Relaxed point defects in Sr2SeTe (R-3m)

Each is one defect in a periodic cell, named by the atoms that it adds and removes. Nearby atoms may have rearranged, and its site needn't be the most stable one. Unless it was free, the lattice is the bulk crystal's, which may come from another functional.

Rb in place of one Sr atom (RbSe23Sr45Te23, charge -1), relaxed in r2SCAN:
92
Lattice="0 2.646 15.0258 13.7488 -2.646 7.5129 11.4574 11.9069 0" pbc="T T T"
Sr 2.272 1.309 2.015
Sr 9.16 5.302 1.995
Sr 11.455 9.281 2.009
Se 11.456 6.617 3.748
Se 13.878 10.509 3.653
Se 6.872 -1.313 3.768
Se 4.576 2.647 3.754
Se 9.158 2.65 3.753
Se 6.864 6.6 3.757
Sr 4.55 -0.003 5.522
Sr 9.163 0.003 5.525
Sr 6.861 3.966 5.524
Sr 11.45 3.976 5.517
Sr 18.325 7.937 5.516
Sr 9.175 7.964 5.514
Sr 13.738 7.975 5.511
Rb 11.458 11.909 5.487
Te 6.882 1.322 7.516
Te 11.452 1.325 7.502
Te 16.047 1.317 7.504
Te 4.583 5.306 7.51
Te 9.155 5.283 7.505
Te 13.752 5.304 7.488
Te 18.308 5.277 7.497
Te 16.044 9.258 7.519
Te 20.617 9.266 7.504
Te 2.38 1.379 7.593
Te 11.455 9.163 7.59
Sr 11.475 -1.334 9.525
Sr 9.174 2.645 9.503
Sr 18.32 2.642 9.512
Sr 4.608 2.664 9.53
Sr 13.749 2.683 9.478
Sr 6.881 6.613 9.5
Sr 11.452 6.59 9.527
Sr 16.029 6.615 9.508
Sr 20.591 6.592 9.475
Sr 9.182 10.597 9.485
Sr 13.733 10.596 9.486
Sr 18.334 10.585 9.509
Se 13.751 0.153 11.17
Se 22.785 7.858 11.166
Se 9.171 0.002 11.264
Se 2.291 3.981 11.284
Se 6.893 3.976 11.282
Se 11.45 3.968 11.286
Se 16.044 3.98 11.273
Se 9.152 7.937 11.277
Se 13.754 7.934 11.281
Se 18.318 7.934 11.263
Se 11.457 11.909 11.284
Se 16.05 11.904 11.28
Sr 6.883 1.316 13.038
Sr 11.478 1.299 13.034
Sr 16.019 1.303 13.034
Sr 4.584 5.296 13.032
Sr 9.168 5.299 13.04
Sr 13.752 5.29 13.035
Sr 18.334 5.293 13.028
Sr 6.874 9.261 13.032
Sr 11.454 9.257 13.025
Sr 16.042 9.26 13.029
Sr 20.658 9.251 13.019
Sr 13.754 13.232 13.03
Te -0.001 2.644 15.021
Te 4.586 2.657 15.012
Te 9.162 2.661 15.028
Te 13.748 2.652 15.034
Te 6.87 6.617 15.032
Te 11.457 6.615 15.034
Te 16.044 6.613 15.033
Te 20.624 6.612 15.026
Te 9.169 10.576 15.011
Te 13.74 10.579 15.012
Te 18.343 10.567 15.007
Te 22.829 10.636 15.102
Sr 13.75 -0.017 17.002
Sr 6.863 3.966 17.022
Sr 11.453 3.965 17.023
Sr 16.042 3.96 17.019
Sr 13.75 7.946 17.016
Sr 18.34 7.941 17.017
Sr 16.071 11.891 16.985
Sr 20.601 11.919 17.043
Se 11.458 1.332 18.794
Se 13.745 5.293 18.777
Se 18.336 5.29 18.775
Se 16.045 9.248 18.775
Se 20.616 9.252 18.795
Sr 13.745 2.645 20.549
Sr 16.033 6.609 20.534
Sr 22.908 10.584 20.546
